Relaxed structures from a DFT study of atomic Cl adsorbed on Mo/Si-terminated tetragonal MoSi2(110)

They can include metastable forms and reference structures, such as a clean host or a free molecule. Learned potentials proposed many of the starting structures, and made any amorphous part.

A slab (ClMo28Si56), relaxed in rev-vdW-DF2 with the first 42 atoms held:
85
Lattice="12.0174 0 0 -6.0044 10.4182 0 0 0 22.5" pbc="T T F"
Si 10.746 0.245 6
Mo 8.155 0.744 6
Si 5.564 1.243 6
Si 3.021 1.733 6
Mo 0.43 2.232 6
Si 9.857 2.732 6
Si 7.314 3.222 6
Mo 4.723 3.721 6
Si 2.132 4.22 6
Si -0.411 4.71 6
Mo -3.002 5.209 6
Si 6.424 5.708 6
Si 3.881 6.198 6
Mo 1.29 6.697 6
Si -1.301 7.197 6
Si -3.844 7.686 6
Mo 5.583 8.186 6
Si 2.992 8.685 6
Si 0.449 9.175 6
Mo -2.142 9.674 6
Si -4.733 10.173 6
Mo 0 0 8.274
Si 9.426 0.499 8.274
Si 6.884 0.989 8.274
Mo 4.293 1.488 8.274
Si 1.702 1.988 8.274
Si -0.841 2.477 8.274
Mo 8.585 2.977 8.274
Si 5.994 3.476 8.274
Si 3.451 3.966 8.274
Mo 0.86 4.465 8.274
Si -1.731 4.964 8.274
Si 7.744 5.454 8.274
Mo 5.153 5.953 8.274
Si 2.562 6.452 8.274
Si 0.019 6.942 8.274
Mo -2.572 7.441 8.274
Si 6.854 7.941 8.274
Si 4.312 8.431 8.274
Mo 1.721 8.93 8.274
Si -0.871 9.429 8.274
Si -3.413 9.919 8.274
Mo 8.154 0.742 10.517
Mo 0.43 2.232 10.516
Mo 4.723 3.723 10.517
Mo -2.998 5.227 10.531
Mo 1.29 6.698 10.522
Mo 5.583 8.185 10.522
Mo -2.146 9.656 10.531
Si 10.745 0.244 10.569
Si 5.564 1.245 10.564
Si 3.021 1.736 10.563
Si 9.857 2.728 10.564
Si 7.313 3.219 10.564
Si 2.133 4.22 10.569
Si -0.41 4.709 10.561
Si 6.421 5.707 10.562
Si 3.879 6.197 10.573
Si -1.303 7.197 10.588
Si -3.842 7.686 10.588
Si 2.994 8.685 10.574
Si 0.452 9.176 10.561
Si -4.734 10.174 10.561
Mo 4.288 1.483 12.71
Mo 8.588 2.981 12.71
Mo 0.852 4.466 12.715
Mo 5.158 5.946 12.718
Mo 1.714 8.937 12.718
Mo -5.997 10.416 12.715
Si 9.406 0.496 12.825
Si 6.907 0.992 12.83
Si 1.681 1.995 12.829
Si -0.821 2.47 12.829
Si 5.97 3.472 12.83
Si 3.471 3.968 12.825
Si -1.744 4.916 12.809
Si 7.742 5.408 12.805
Si 2.536 6.457 12.849
Si 0.065 6.939 12.813
Si 6.808 7.944 12.813
Si 4.337 8.425 12.849
Si -0.869 9.475 12.804
Si -3.401 9.966 12.809
Mo -2.573 7.441 12.866
Cl -2.572 7.443 15.246

A slab (ClMo28Si56), relaxed in rev-vdW-DF2 with the first 42 atoms held:
85
Lattice="12.0174 0 0 -6.0044 10.4182 0 0 0 22.5" pbc="T T F"
Si 10.746 0.245 6
Mo 8.155 0.744 6
Si 5.564 1.243 6
Si 3.021 1.733 6
Mo 0.43 2.232 6
Si 9.857 2.732 6
Si 7.314 3.222 6
Mo 4.723 3.721 6
Si 2.132 4.22 6
Si -0.411 4.71 6
Mo -3.002 5.209 6
Si 6.424 5.708 6
Si 3.881 6.198 6
Mo 1.29 6.697 6
Si -1.301 7.197 6
Si -3.844 7.686 6
Mo 5.583 8.186 6
Si 2.992 8.685 6
Si 0.449 9.175 6
Mo -2.142 9.674 6
Si -4.733 10.173 6
Mo 0 0 8.274
Si 9.426 0.499 8.274
Si 6.884 0.989 8.274
Mo 4.293 1.488 8.274
Si 1.702 1.988 8.274
Si -0.841 2.477 8.274
Mo 8.585 2.977 8.274
Si 5.994 3.476 8.274
Si 3.451 3.966 8.274
Mo 0.86 4.465 8.274
Si -1.731 4.964 8.274
Si 7.744 5.454 8.274
Mo 5.153 5.953 8.274
Si 2.562 6.452 8.274
Si 0.019 6.942 8.274
Mo -2.572 7.441 8.274
Si 6.854 7.941 8.274
Si 4.312 8.431 8.274
Mo 1.721 8.93 8.274
Si -0.871 9.429 8.274
Si -3.413 9.919 8.274
Mo 8.16 0.76 10.53
Mo 0.431 2.232 10.521
Mo 4.724 3.718 10.522
Mo 9.012 5.189 10.53
Mo 1.291 6.693 10.516
Mo 5.583 8.184 10.515
Mo -2.14 9.674 10.517
Si 10.747 0.242 10.56
Si 5.561 1.24 10.561
Si 3.02 1.731 10.574
Si 9.855 2.73 10.587
Si 7.317 3.219 10.588
Si 2.135 4.218 10.573
Si -0.408 4.708 10.561
Si 6.423 5.708 10.561
Si 3.881 6.196 10.57
Si -1.3 7.197 10.563
Si -3.844 7.687 10.563
Si 2.992 8.68 10.563
Si 0.45 9.171 10.564
Si -4.731 10.171 10.568
Mo 4.299 1.479 12.717
Mo 0.855 4.468 12.717
Mo 5.162 5.949 12.715
Mo -2.575 7.433 12.709
Mo 1.725 8.933 12.71
Mo 6.006 10.417 12.713
Si 9.416 0.447 12.806
Si 6.88 0.941 12.803
Si 1.675 1.989 12.848
Si -0.795 2.471 12.811
Si 5.949 3.476 12.814
Si 3.478 3.958 12.849
Si -1.727 5.009 12.803
Si 7.756 5.5 12.809
Si 2.543 6.447 12.825
Si 0.043 6.942 12.831
Si 6.833 7.947 12.828
Si 4.331 8.42 12.829
Si -0.894 9.422 12.831
Si -3.392 9.919 12.826
Mo 8.586 2.971 12.867
Cl 8.588 2.973 15.244

A slab (ClMo28Si56), relaxed in rev-vdW-DF2 with the first 42 atoms held:
85
Lattice="12.0174 0 0 -6.0044 10.4182 0 0 0 22.5" pbc="T T F"
Si 10.746 0.245 6
Mo 8.155 0.744 6
Si 5.564 1.243 6
Si 3.021 1.733 6
Mo 0.43 2.232 6
Si 9.857 2.732 6
Si 7.314 3.222 6
Mo 4.723 3.721 6
Si 2.132 4.22 6
Si -0.411 4.71 6
Mo -3.002 5.209 6
Si 6.424 5.708 6
Si 3.881 6.198 6
Mo 1.29 6.697 6
Si -1.301 7.197 6
Si -3.844 7.686 6
Mo 5.583 8.186 6
Si 2.992 8.685 6
Si 0.449 9.175 6
Mo -2.142 9.674 6
Si -4.733 10.173 6
Mo 0 0 8.274
Si 9.426 0.499 8.274
Si 6.884 0.989 8.274
Mo 4.293 1.488 8.274
Si 1.702 1.988 8.274
Si -0.841 2.477 8.274
Mo 8.585 2.977 8.274
Si 5.994 3.476 8.274
Si 3.451 3.966 8.274
Mo 0.86 4.465 8.274
Si -1.731 4.964 8.274
Si 7.744 5.454 8.274
Mo 5.153 5.953 8.274
Si 2.562 6.452 8.274
Si 0.019 6.942 8.274
Mo -2.572 7.441 8.274
Si 6.854 7.941 8.274
Si 4.312 8.431 8.274
Mo 1.721 8.93 8.274
Si -0.871 9.429 8.274
Si -3.413 9.919 8.274
Mo 8.151 0.726 10.53
Mo 0.429 2.23 10.517
Mo 4.723 3.721 10.515
Mo -3.002 5.211 10.517
Mo 1.294 6.716 10.53
Mo 5.582 8.187 10.522
Mo -2.142 9.673 10.522
Si 10.749 0.246 10.561
Si 5.563 1.245 10.56
Si 3.019 1.733 10.569
Si 9.856 2.734 10.564
Si 7.314 3.224 10.564
Si 2.132 4.217 10.563
Si -0.412 4.708 10.563
Si 6.425 5.709 10.569
Si 3.883 6.198 10.561
Si -1.304 7.196 10.561
Si -3.846 7.686 10.574
Si 2.99 8.686 10.587
Si 0.451 9.175 10.588
Si -4.731 10.174 10.573
Mo 12.011 0.007 12.717
Mo 4.301 1.487 12.713
Mo 8.58 2.971 12.71
Mo 0.863 4.471 12.708
Mo 5.145 5.955 12.714
Mo -2.566 7.435 12.718
Si 9.43 0.545 12.803
Si 6.895 1.036 12.808
Si 1.68 1.986 12.826
Si -0.819 2.481 12.83
Si 5.974 3.484 12.828
Si 3.472 3.958 12.828
Si -1.755 4.961 12.83
Si 7.764 5.457 12.825
Si 2.549 6.404 12.808
Si 0.017 6.896 12.803
Si 6.828 7.946 12.849
Si 4.356 8.428 12.813
Si -0.917 9.433 12.813
Si -3.388 9.914 12.849
Mo 1.721 8.931 12.865
Cl 1.717 8.927 15.244
